Relaxed surfaces of Li3In3Cd6Te4Se8 (P-4)

Miller indices refer to the conventional cell with roughly a = 6.2 Å, c = 18.5 Å. A slab's termination, or an adsorbate's site, needn't be the most stable one. Unless it was free, the lattice is the bulk crystal's, which may come from another functional.

A (110) slab (18 Cd, 9 In, 9 Li, 24 Se and 12 Te atoms), relaxed in r2SCAN+rVV10 with the first 24 atoms held:
72
Lattice="8.7469 0 0 0 18.2775 0 0 0 25.498" pbc="T T F"
Te 4.489 1.641 11.563
In 2.187 3.193 11.633
Li 6.56 3.41 11.633
Se 4.41 7.647 11.641
Se 8.71 7.647 11.625
Cd 2.187 9.079 11.633
Cd 6.56 9.199 11.633
Se 4.389 13.625 11.619
Se 8.732 13.625 11.647
Li 2.187 14.868 11.633
In 6.56 15.084 11.633
Te 8.632 1.641 11.702
Te 2.118 16.636 13.704
Li 0 0 13.819
In 4.373 0 13.819
Se 2.173 4.652 13.804
Se 6.574 4.652 13.835
Cd 4.373 6.135 13.819
Cd 0 6.17 13.819
Se 2.195 10.631 13.783
Cd 0 12.107 13.819
Cd 4.373 12.143 13.819
Se 6.552 10.631 13.856
Te 6.629 16.636 13.935
Te 4.339 1.619 6.8
Te 0.073 1.513 7.087
Se 0.047 7.516 7.11
Se 4.34 7.532 7.112
Se 0.02 13.466 7.081
Se 4.335 13.515 7.112
Li 6.579 14.711 7.429
Li 2.264 3.063 7.634
In 2.154 14.614 7.738
In 6.488 2.783 7.808
Cd 6.571 8.647 7.772
Cd 2.189 8.783 7.828
Li 4.377 0.198 9.147
Te 6.481 16.676 9.334
Cd 0.041 6.197 9.381
Cd 4.365 6.215 9.386
Se 6.558 10.653 9.434
Cd 4.403 12.187 9.372
Cd 8.702 12.204 9.386
In 0.023 18.272 9.424
Se 2.208 4.677 9.504
Se 6.57 4.71 9.509
Te 2.331 16.693 9.532
Se 2.177 10.715 9.554
Se 4.359 7.726 15.931
Se 8.717 13.736 15.922
Te 0.115 1.597 16.013
In 6.543 3.153 15.993
Se 0.01 7.717 15.952
Se 4.407 13.681 15.982
In 2.217 15.102 16.036
Te 4.252 1.596 16.106
Li 2.209 3.41 16.088
Cd 2.179 9.241 16.067
Cd 6.561 9.196 16.115
Li 6.52 15.082 16.302
Cd 0.109 5.725 17.619
Cd 4.279 5.761 17.621
Cd 0.02 11.776 17.626
Cd 4.331 11.7 17.665
In 8.556 17.751 17.756
Li 4.422 18 18.042
Se 6.558 4.569 18.168
Se 2.206 4.513 18.349
Se 6.57 10.587 18.333
Se 2.154 10.518 18.364
Te 2.176 16.484 18.435
Te 6.463 16.449 18.712

A (001) slab (6 Cd, 3 In, 3 Li, 8 Se and 4 Te atoms), relaxed in r2SCAN+rVV10:
24
Lattice="6.185 0 0 0 6.185 0 0 0 32.5377" pbc="T T F"
Se 4.436 1.359 8.546
Cd 0 3.093 8.501
Se 1.749 4.826 8.546
Cd 0 0 10.059
Cd 3.093 3.093 10.097
Se 1.499 1.572 11.602
Se 4.686 4.613 11.602
Li 3.093 0 12.807
In 0 3.093 13.106
Te 4.591 1.404 14.625
Te 1.594 4.781 14.625
Li 0 0 16.269
In 3.093 3.093 16.269
Te 1.404 1.594 17.913
Te 4.781 4.591 17.913
In 3.093 0 19.432
Li 0 3.093 19.731
Se 4.613 1.499 20.936
Se 1.572 4.686 20.936
Cd 3.093 3.093 22.44
Cd 0 0 22.478
Cd 3.093 0 24.036
Se 1.359 1.749 23.992
Se 4.826 4.436 23.992

A (103) slab (18 Cd, 9 In, 9 Li, 24 Se and 12 Te atoms), relaxed in r2SCAN+rVV10 with the first 24 atoms held:
72
Lattice="6.185 0 0 0 26.0453 0 0 0 25.5136" pbc="T T F"
In 3.093 6.179 11.533
Te 1.416 8.393 11.53
Cd 3.093 1.912 11.607
Se 1.547 4.069 11.564
In 3.093 10.623 11.637
Te 1.579 12.97 11.63
Se 1.578 21.512 11.645
Se 1.526 25.817 11.593
Se 1.526 17.193 11.696
Cd 3.093 19.335 11.667
Cd 3.093 23.688 11.68
Li 3.093 15.219 11.896
Li 0 3.824 13.549
Te 4.769 6.144 13.746
Se 4.638 1.836 13.763
Li 0 8.42 13.808
Se 4.607 19.28 13.844
Cd 0 21.401 13.765
Se 4.659 23.569 13.807
Cd 0 25.729 13.752
In 0 12.864 13.912
Se 4.659 14.989 13.867
Cd 0 17.156 13.863
Te 4.606 10.581 13.983
Te 1.499 12.804 6.857
Se 1.445 8.364 6.989
Se 1.384 4.076 7.082
Te 1.415 17.31 7.132
Se 1.423 25.835 7.133
Se 1.459 21.487 7.155
In 2.618 10.433 7.746
Li 2.978 19.652 7.651
Cd 2.654 1.917 7.847
Cd 2.663 6.162 7.791
Cd 2.647 23.647 7.82
In 2.719 15.058 7.923
Li 0.014 8.206 9.117
Li 0.099 12.827 9.292
Cd 0.039 4.032 9.351
Se 4.663 6.244 9.43
Te 4.791 10.569 9.391
Cd 0.166 21.563 9.386
Cd 0.042 25.748 9.371
Se 4.676 1.906 9.471
Se 4.644 19.44 9.505
Se 4.646 23.634 9.509
In 0.031 17.436 9.582
Te 4.755 14.989 9.717
Te 1.383 3.854 15.875
Te 1.664 8.488 15.923
Se 1.629 17.131 15.93
Se 1.59 21.463 15.879
Se 1.544 25.716 15.892
In 3.23 1.675 16.018
In 3.067 5.991 16.001
Se 1.585 12.788 15.976
Cd 3.141 14.983 16.11
Cd 3.132 19.372 16.12
Cd 3.208 23.661 16.102
Li 3.078 10.778 16.369
In 5.693 8.498 17.613
Cd 5.776 12.833 17.649
Cd 5.782 17.107 17.564
Cd 5.77 21.465 17.566
Li 6.001 25.577 17.796
Li 6.004 3.843 18.075
Se 4.525 14.953 18.33
Se 4.585 19.239 18.279
Se 4.591 23.576 18.259
Te 4.466 1.723 18.408
Te 4.486 6.186 18.416
Se 4.611 10.645 18.383

A (102) slab (12 Cd, 6 In, 6 Li, 16 Se and 8 Te atoms), relaxed in r2SCAN+rVV10 with the first 18 atoms held:
48
Lattice="6.185 0 0 0 22.07 0 0 0 24.6991" pbc="T T F"
Se 1.526 2.755 10.59
Te 4.606 13.823 10.808
Cd 3.093 0.685 11.094
Li 0 11.67 11.061
Te 4.769 9.426 11.448
Se 1.578 20.614 11.488
Li 0 7.113 11.711
Cd 3.093 18.484 11.938
Se 4.638 5.206 12.312
Se 1.526 16.39 12.387
Cd 0 3.094 12.725
Li 3.093 14.494 12.972
Se 4.659 0.986 13.204
Te 1.579 12.236 13.153
In 3.093 9.937 13.622
Cd 0 20.922 13.588
Te 1.416 7.729 13.956
Se 4.607 18.858 14.083
Se 4.697 8.849 7.239
Se 4.468 4.444 7.909
Te 1.298 15.549 7.861
Cd 5.714 6.711 8.148
Li 3.354 17.19 8.064
Te 1.168 11.064 8.507
Se 4.363 0.262 8.782
Cd 5.684 2.506 9.005
In 2.571 13.309 9.022
In 3.105 9.091 9.204
Se 1.571 6.989 9.757
Se 4.702 18.164 9.811
Cd 5.784 20.576 9.875
Cd 3.118 4.912 10.128
In 0.034 16.067 10.318
In 3.261 5.686 14.478
Cd 6.167 16.715 14.7
Cd 2.652 1.211 14.83
Se 1.6 3.565 14.775
Se 4.678 14.594 14.828
In 6.171 12.436 15.522
Cd 2.573 19.169 15.686
Se 1.289 21.406 15.855
Te 4.402 10.365 16.03
Li 5.84 8.067 16.085
Cd 2.667 14.781 16.478
Li 0.426 4.552 16.683
Se 1.496 17.149 16.76
Te 4.371 5.894 16.945
Se 1.3 12.987 17.593

A (110) slab (36 Cd, 18 In, 18 Li, 48 Se and 24 Te atoms), relaxed in r2SCAN+rVV10:
144
Lattice="8.7469 0 0 0 36.5551 0 0 0 27.6388" pbc="T T F"
Te 4.275 1.652 6.906
Se 0.033 13.406 6.966
Se 4.398 13.565 7.025
Te 0.075 1.53 7.079
Se 0.046 7.46 7.09
Se 4.344 7.488 7.087
Li 6.66 14.664 7.386
In 2.159 14.522 7.604
Li 2.204 3.041 7.774
Cd 6.576 8.573 7.768
Cd 2.186 8.695 7.84
In 6.495 2.676 7.884
Te 2.284 34.616 9.066
Li 4.197 36.483 9.084
Cd 4.43 12.105 9.233
Te 6.566 16.735 9.194
Te 2.445 16.809 9.194
Te 6.5 34.925 9.227
Cd 4.396 6.112 9.329
Cd 8.702 12.136 9.307
Li 4.559 18.555 9.345
Se 6.526 23.035 9.257
In 0.21 36.308 9.275
Cd 0.001 6.106 9.35
Se 6.572 10.613 9.409
Se 2.196 29.019 9.412
Se 6.594 28.982 9.368
Se 2.19 10.712 9.491
Se 2.184 23.066 9.498
Se 6.567 4.64 9.612
Se 2.2 4.687 9.627
In 0.113 17.987 10.005
Cd 8.615 24.213 10.095
Cd 4.471 24.274 10.092
Cd 0.001 30.225 10.122
Cd 4.417 30.182 10.1
Se 4.369 13.683 11.4
Se 0.004 13.806 11.398
Li 6.477 21.836 11.449
Li 2.209 33.449 11.435
Te 4.439 1.571 11.46
Se 4.397 7.706 11.52
Se 8.722 7.73 11.513
Li 2.263 15.048 11.507
Te 8.665 1.538 11.572
In 6.499 15.132 11.598
Te 4.459 19.996 11.563
Cd 2.185 27.63 11.616
Cd 6.575 27.647 11.611
In 6.573 33.565 11.576
In 2.153 3.138 11.73
Li 6.572 3.267 11.718
Cd 2.196 9.162 11.685
Cd 6.548 9.232 11.72
Te 8.633 20.083 11.702
In 2.242 21.651 11.656
Se 8.746 26.122 11.841
Se 4.375 32.126 11.818
Se 4.386 26.143 11.873
Se 0.029 32.145 11.868
Cd 0.033 12.332 13.628
Te 2.113 16.716 13.614
Cd 0.02 6.24 13.669
Cd 4.326 6.199 13.671
Se 2.182 10.789 13.742
Cd 4.355 12.303 13.686
In 4.402 0.07 13.776
Li 8.728 0.096 13.783
Se 6.562 4.727 13.773
Se 6.575 10.84 13.781
Te 6.627 16.724 13.841
Se 6.593 22.946 13.752
Te 2.12 35.002 13.797
Se 2.154 4.669 13.887
In 4.345 18.347 13.862
Li 0.019 18.374 13.856
Se 2.185 23.005 13.865
Se 2.172 29.118 13.858
Se 6.565 29.067 13.896
Cd 4.421 24.477 13.967
Cd 8.727 24.518 13.97
Cd 4.392 30.58 13.952
Cd 8.714 30.609 14.011
Te 6.633 34.994 14.025
Se 0.001 7.845 15.798
Se 4.361 7.866 15.766
Se 4.372 13.848 15.821
Se 8.718 13.868 15.771
Te 0.114 1.806 15.937
In 6.594 21.416 15.909
Li 2.175 21.545 15.921
Cd 2.199 27.509 15.919
In 6.504 3.373 15.982
Cd 2.172 9.37 16.028
Cd 6.562 9.352 16.023
Cd 6.551 27.44 15.953
In 2.248 33.409 16.041
Te 4.288 1.719 16.076
In 2.173 15.287 16.063
Te 0.082 19.815 16.067
Se 0.025 26.007 16.126
Se 4.35 25.983 16.119
Li 6.484 33.326 16.132
Li 2.27 3.558 16.19
Li 6.538 15.172 16.204
Te 4.308 19.848 16.179
Se 4.378 31.96 16.239
Se 8.743 32.084 16.241
Cd 0.131 5.936 17.544
Cd 4.276 5.996 17.547
Cd -0.001 11.947 17.517
Cd 4.33 11.904 17.538
In 8.633 36.264 17.634
Se 2.18 22.918 18.027
Se 6.547 22.964 18.012
Se 6.563 4.788 18.141
Se 6.557 28.99 18.148
Se 6.551 10.742 18.227
Se 2.175 28.89 18.23
Li 4.188 0.277 18.294
Se 2.153 10.705 18.271
Cd -0.001 24.384 18.289
Cd 4.351 24.389 18.31
Cd 0.045 30.414 18.332
Se 2.221 4.758 18.381
Te 2.247 16.647 18.412
In 8.537 18.03 18.364
Cd 4.316 30.383 18.405
Te 2.181 35.013 18.445
Te 6.302 35.087 18.445
Te 6.463 16.338 18.573
Li 4.55 18.206 18.554
In 2.252 20.953 19.755
Cd 6.56 26.972 19.799
Li 6.543 21.319 19.865
Cd 2.171 26.851 19.87
In 6.588 32.799 20.035
Li 2.087 32.941 20.253
Se 8.701 25.738 20.549
Te 8.672 19.807 20.56
Se 4.403 25.766 20.552
Se 4.349 31.843 20.614
Te 4.472 19.93 20.733
Se 8.714 31.683 20.673
